Relaxed crystal structures

CaLaGa (P63/mmc), relaxed in r2SCAN:
{"group": "P6_3/mmc", "cell": {"a": 5.364, "c": 6.94}, "sites": [["Ca", "2a", 0, 0, 0], ["La", "2c", "1/3", "2/3", 0.25], ["Ga", "2d", "1/3", "2/3", 0.75]]}

KAg4Te3 (P4/mmm), relaxed in r2SCAN:
{"group": "P4/mmm", "cell": {"a": 4.404, "c": 11.438}, "sites": [["K", "1a", 0, 0, 0], ["Ag", "4i", 0, 0.5, 0.3308], ["Te", "1b", 0, 0, 0.5], ["Te", "2h", 0.5, 0.5, 0.1773]]}
